Relaxed crystal structures

UWB4 (Pbam), relaxed in r2SCAN:
{"group": "Pbam", "cell": {"a": 5.983, "b": 11.577, "c": 3.671}, "sites": [["U", "4g", 0.1257, 0.1503, 0], ["W", "4g", 0.1341, 0.4108, 0], ["B", "4h", 0.0262, 0.6929, 0.5], ["B", "4h", 0.1157, 0.5471, 0.5], ["B", "4h", 0.1332, 0.9673, 0.5], ["B", "4h", 0.2122, 0.8122, 0.5]]}

UFeB4 (Pbam), relaxed in r2SCAN:
{"group": "Pbam", "cell": {"a": 5.886, "b": 11.409, "c": 3.419}, "sites": [["U", "4g", 0.1262, 0.1504, 0], ["Fe", "4g", 0.1319, 0.4115, 0], ["B", "4h", 0.0257, 0.691, 0.5], ["B", "4h", 0.113, 0.5459, 0.5], ["B", "4h", 0.1368, 0.9663, 0.5], ["B", "4h", 0.2175, 0.8139, 0.5]]}

UCrB4 (Pbam), relaxed in r2SCAN:
{"group": "Pbam", "cell": {"a": 5.927, "b": 11.476, "c": 3.461}, "sites": [["U", "4g", 0.1262, 0.1506, 0], ["Cr", "4g", 0.1312, 0.4118, 0], ["B", "4h", 0.0277, 0.6915, 0.5], ["B", "4h", 0.1146, 0.5458, 0.5], ["B", "4h", 0.1354, 0.9665, 0.5], ["B", "4h", 0.2156, 0.8128, 0.5]]}

UTcB4 (Cmmm), relaxed in r2SCAN:
{"group": "Cmmm", "cell": {"a": 7.302, "b": 9.35, "c": 3.606}, "sites": [["U", "4i", 0, 0.3011, 0], ["Tc", "4g", 0.1851, 0, 0], ["B", "4h", 0.3785, 0, 0.5], ["B", "4j", 0, 0.0919, 0.5], ["B", "8q", 0.2237, 0.1585, 0.5]]}

UNi4B (P6/mmm), relaxed in r2SCAN:
{"group": "P6/mmm", "cell": {"a": 4.929, "c": 6.949}, "sites": [["U", "1a", 0, 0, 0], ["U", "1b", 0, 0, 0.5], ["Ni", "2c", "1/3", "2/3", 0], ["Ni", "6i", 0.5, 0, 0.2916], ["B", "2d", "1/3", "2/3", 0.5]]}

URuB4 (Pbam), relaxed in r2SCAN:
{"group": "Pbam", "cell": {"a": 5.973, "b": 11.574, "c": 3.543}, "sites": [["U", "4g", 0.1273, 0.1496, 0], ["Ru", "4g", 0.1399, 0.4059, 0], ["B", "4h", 0.0283, 0.6911, 0.5], ["B", "4h", 0.1145, 0.5459, 0.5], ["B", "4h", 0.1336, 0.967, 0.5], ["B", "4h", 0.2129, 0.8121, 0.5]]}

UWB4 (Cmmm), relaxed in r2SCAN:
{"group": "Cmmm", "cell": {"a": 7.361, "b": 9.427, "c": 3.66}, "sites": [["U", "4i", 0, 0.2999, 0], ["W", "4g", 0.1784, 0, 0], ["B", "4h", 0.3792, 0, 0.5], ["B", "4j", 0, 0.0935, 0.5], ["B", "8q", 0.2249, 0.1585, 0.5]]}
